Relaxed surfaces of N9W6In4 (P-62m)

Miller indices refer to the conventional cell with roughly a = 5.0 Å, c = 12.5 Å. A slab's termination, or an adsorbate's site, needn't be the most stable one. Unless it was free, the lattice is the bulk crystal's, which may come from another functional.

A (0001) slab (4 In, 9 N and 6 W atoms), relaxed in r2SCAN+rVV10:
19
Lattice="4.983 0 0 -2.4915 4.3154 0 0 0 24.4184" pbc="T T F"
In 2.492 1.438 7.388
In 0 2.877 7.388
N 0 0 9.594
N 2.492 1.438 9.58
N 0 2.877 9.58
W 1.647 0 10.786
W -0.823 1.426 10.786
W 1.668 2.889 10.786
N 0 0 12.209
N 2.492 1.438 12.209
N 0 2.877 12.209
W 1.647 0 13.632
W -0.823 1.426 13.632
W 1.668 2.889 13.632
N 0 0 14.825
N 2.492 1.438 14.838
N 0 2.877 14.838
In 2.492 1.438 17.03
In 0 2.877 17.03

A (11-20) slab (20 In, 45 N and 30 W atoms), relaxed in r2SCAN+rVV10 with the first 38 atoms held:
95
Lattice="8.6309 0 0 0 12.8401 0 0 0 25.5494" pbc="T T F"
N 0 0 10.705
N 2.877 0 10.705
N 5.754 0 10.705
N 0 2.62 10.705
N 2.877 2.626 10.705
N 5.754 2.626 10.705
In 2.877 4.839 10.705
In 5.754 4.839 10.705
In 2.877 8.001 10.705
In 5.754 8.001 10.705
N 0 10.22 10.705
N 2.877 10.214 10.705
N 5.754 10.214 10.705
W 0 1.426 12.353
W 2.888 1.426 12.372
W 5.743 1.426 12.372
W 0 11.415 12.353
W 2.888 11.415 12.372
W 5.743 11.415 12.372
N 1.438 0 13.196
N 4.315 0 13.196
N 7.192 0 13.196
N 1.438 2.626 13.196
N 4.315 2.62 13.196
N 7.192 2.626 13.196
In 1.438 4.839 13.196
In 7.192 4.839 13.196
In 1.438 8.001 13.196
In 7.192 8.001 13.196
N 1.438 10.214 13.196
N 4.315 10.22 13.196
N 7.192 10.214 13.196
W 4.315 1.426 14.845
W 4.315 11.415 14.845
W 1.427 1.426 14.864
W 7.204 1.426 14.864
W 1.427 11.415 14.864
W 7.204 11.415 14.864
W 0 1.331 7.47
W 2.93 1.363 7.463
W 5.701 1.363 7.463
W 0 11.51 7.47
W 2.93 11.477 7.463
W 5.701 11.477 7.463
N 1.46 2.584 8.073
N 7.171 2.584 8.073
N 1.46 10.257 8.073
N 7.171 10.257 8.073
N 4.315 2.58 8.179
In 1.462 4.808 8.225
In 7.169 4.808 8.225
In 1.462 8.032 8.225
In 7.169 8.032 8.225
N 4.315 10.26 8.179
N 1.472 0 8.272
N 4.315 0 8.283
N 7.159 0 8.272
W 1.43 1.44 9.888
W 4.315 1.437 9.891
W 7.201 1.44 9.888
W 1.43 11.4 9.888
W 4.315 11.403 9.891
W 7.201 11.4 9.888
N 2.874 0 15.639
N 5.757 0 15.639
N 0 0 15.678
N 0 2.644 15.722
N 2.88 2.591 15.708
N 5.75 2.591 15.708
N 0 10.196 15.722
N 2.88 10.25 15.708
N 5.75 10.25 15.708
In 1.662 4.363 16.393
In 6.969 4.363 16.393
In 1.662 8.477 16.393
In 6.969 8.477 16.393
W 0 1.433 17.374
W 2.898 1.425 17.364
W 5.733 1.425 17.364
W 0 11.407 17.374
W 2.898 11.415 17.364
W 5.733 11.415 17.364
N 1.457 0 17.999
N 4.315 0 17.965
N 7.174 0 17.999
N 1.459 2.667 18.084
N 7.172 2.667 18.084
N 1.459 10.173 18.084
N 7.172 10.173 18.084
N 4.315 2.583 18.25
N 4.315 10.257 18.25
In 2.65 3.689 19.681
In 5.98 3.689 19.681
In 2.65 9.151 19.681
In 5.98 9.151 19.681

A (10-10) slab (12 In, 27 N and 18 W atoms), relaxed in r2SCAN+rVV10:
57
Lattice="4.983 0 0 0 12.8401 0 0 0 26.2478" pbc="T T F"
N 0.088 2.544 7.324
N 0.088 10.296 7.324
N 0.158 0 7.527
W 1.577 1.406 7.473
In 3.658 4.343 7.482
In 3.658 8.497 7.482
W 1.577 11.434 7.473
N 2.599 2.591 8.742
N 2.599 10.249 8.742
N 2.594 0 8.85
W 4.228 1.398 8.806
W 4.228 11.442 8.806
In 0.221 4.828 10.122
In 0.221 8.012 10.122
N 0.092 2.6 10.233
N 0.092 10.24 10.233
N 0.098 0 10.298
W 1.764 1.415 10.251
W 1.764 11.425 10.251
N 2.587 0 11.703
W 4.249 1.424 11.705
N 2.59 2.624 11.68
In 2.687 4.829 11.671
In 2.687 8.011 11.671
N 2.59 10.216 11.68
W 4.249 11.416 11.705
N 0.093 0 13.124
W 1.735 1.43 13.124
N 0.098 2.627 13.124
N 0.098 10.213 13.124
W 1.735 11.41 13.124
N 2.587 0 14.545
W 4.249 1.424 14.543
W 4.249 11.416 14.543
N 2.59 2.624 14.567
In 2.687 4.829 14.577
In 2.687 8.011 14.577
N 2.59 10.216 14.567
N 0.098 0 15.95
W 1.764 1.415 15.997
N 0.092 2.6 16.015
N 0.092 10.24 16.015
W 1.764 11.425 15.997
In 0.221 4.828 16.126
In 0.221 8.012 16.126
N 2.594 0 17.398
W 4.228 1.398 17.442
W 4.228 11.442 17.442
N 2.599 2.591 17.506
N 2.599 10.249 17.506
N 0.158 0 18.721
W 1.577 1.406 18.775
In 3.658 4.343 18.766
In 3.658 8.497 18.766
W 1.577 11.434 18.775
N 0.088 2.544 18.923
N 0.088 10.296 18.923

A (20-21) slab (20 In, 45 N and 30 W atoms), relaxed in r2SCAN+rVV10 with the first 41 atoms held:
95
Lattice="4.983 0 0 2.4915 26.0403 0 0 0 27.6926" pbc="T T F"
In 2.492 6.698 11.626
N 2.492 24.61 11.718
In 4.983 16.481 11.811
N 2.492 8.881 11.993
W 4.14 26.016 11.955
N 4.983 1.154 12.153
W 4.159 10.063 12.202
In 4.983 19.599 12.335
N 2.492 11.471 12.428
W 4.159 12.875 12.675
N 4.983 21.782 12.702
N 2.492 14.06 12.863
W 6.65 22.968 12.89
N 4.983 24.372 13.137
In 2.492 16.243 13.23
N 4.983 8.648 13.412
W 6.65 25.779 13.362
N 2.492 0.921 13.572
W 1.648 9.826 13.61
N 4.983 11.232 13.846
In 2.492 19.361 13.754
In 2.492 3.104 13.939
W 1.648 12.638 14.083
N 2.492 21.543 14.12
N 4.983 13.816 14.281
W 4.159 22.726 14.33
In 2.492 6.222 14.463
N 2.492 24.133 14.556
N 2.492 8.404 14.83
W 4.159 25.537 14.803
N 4.983 0.683 14.991
W 4.159 9.59 15.018
N 2.492 10.994 15.265
In 4.983 2.865 15.358
W 4.159 12.402 15.49
N 4.983 21.311 15.54
N 2.492 13.584 15.7
W 6.631 22.489 15.738
In 4.983 5.983 15.882
N 4.983 23.895 15.974
In 2.492 15.766 16.067
In 3.698 7.859 7.737
N 4.984 9.718 7.685
W 1.494 10.819 8.038
N 5.052 12.182 8.325
W 1.491 13.573 8.505
N 4.971 14.713 8.552
N 2.506 9.418 9.079
In 3.577 16.472 9.063
W 4.138 10.596 9.344
N 2.505 11.954 9.625
In 3.606 20.527 9.724
W 4.14 13.344 9.82
N 4.97 22.362 9.825
N 2.509 14.527 9.959
W 6.464 23.461 10.158
In 4.998 6.923 10.335
N 5.054 24.849 10.443
W 3.99 0.204 10.645
N 4.981 9.148 10.554
N 2.499 1.358 10.715
W 1.673 10.311 10.767
N 4.991 11.703 11.051
In 1.048 3.086 11.154
W 1.674 13.11 11.245
N 2.501 22.072 11.21
N 4.983 14.282 11.431
W 4.134 23.241 11.472
W 6.626 25.264 16.22
N 4.983 8.183 16.261
W 1.674 9.355 16.448
N 2.501 0.393 16.483
In 6.031 19.378 16.539
N 4.991 10.761 16.641
W 1.673 12.153 16.926
N 2.499 21.106 16.978
W 3.99 22.261 17.047
N 4.981 13.317 17.139
N 2.563 23.656 17.25
In 4.998 15.541 17.358
W 3.972 25.044 17.534
N 2.509 7.938 17.734
N 4.97 0.102 17.867
W 4.14 9.12 17.872
In 3.606 1.937 17.968
N 2.505 10.51 18.068
W 4.138 11.869 18.349
In 3.577 5.993 18.629
N 2.506 13.047 18.614
N 4.971 7.751 19.14
W 1.491 8.891 19.188
N 5.052 10.283 19.367
W 1.494 11.645 19.655
N 4.984 12.747 20.008
In 3.698 14.605 19.956
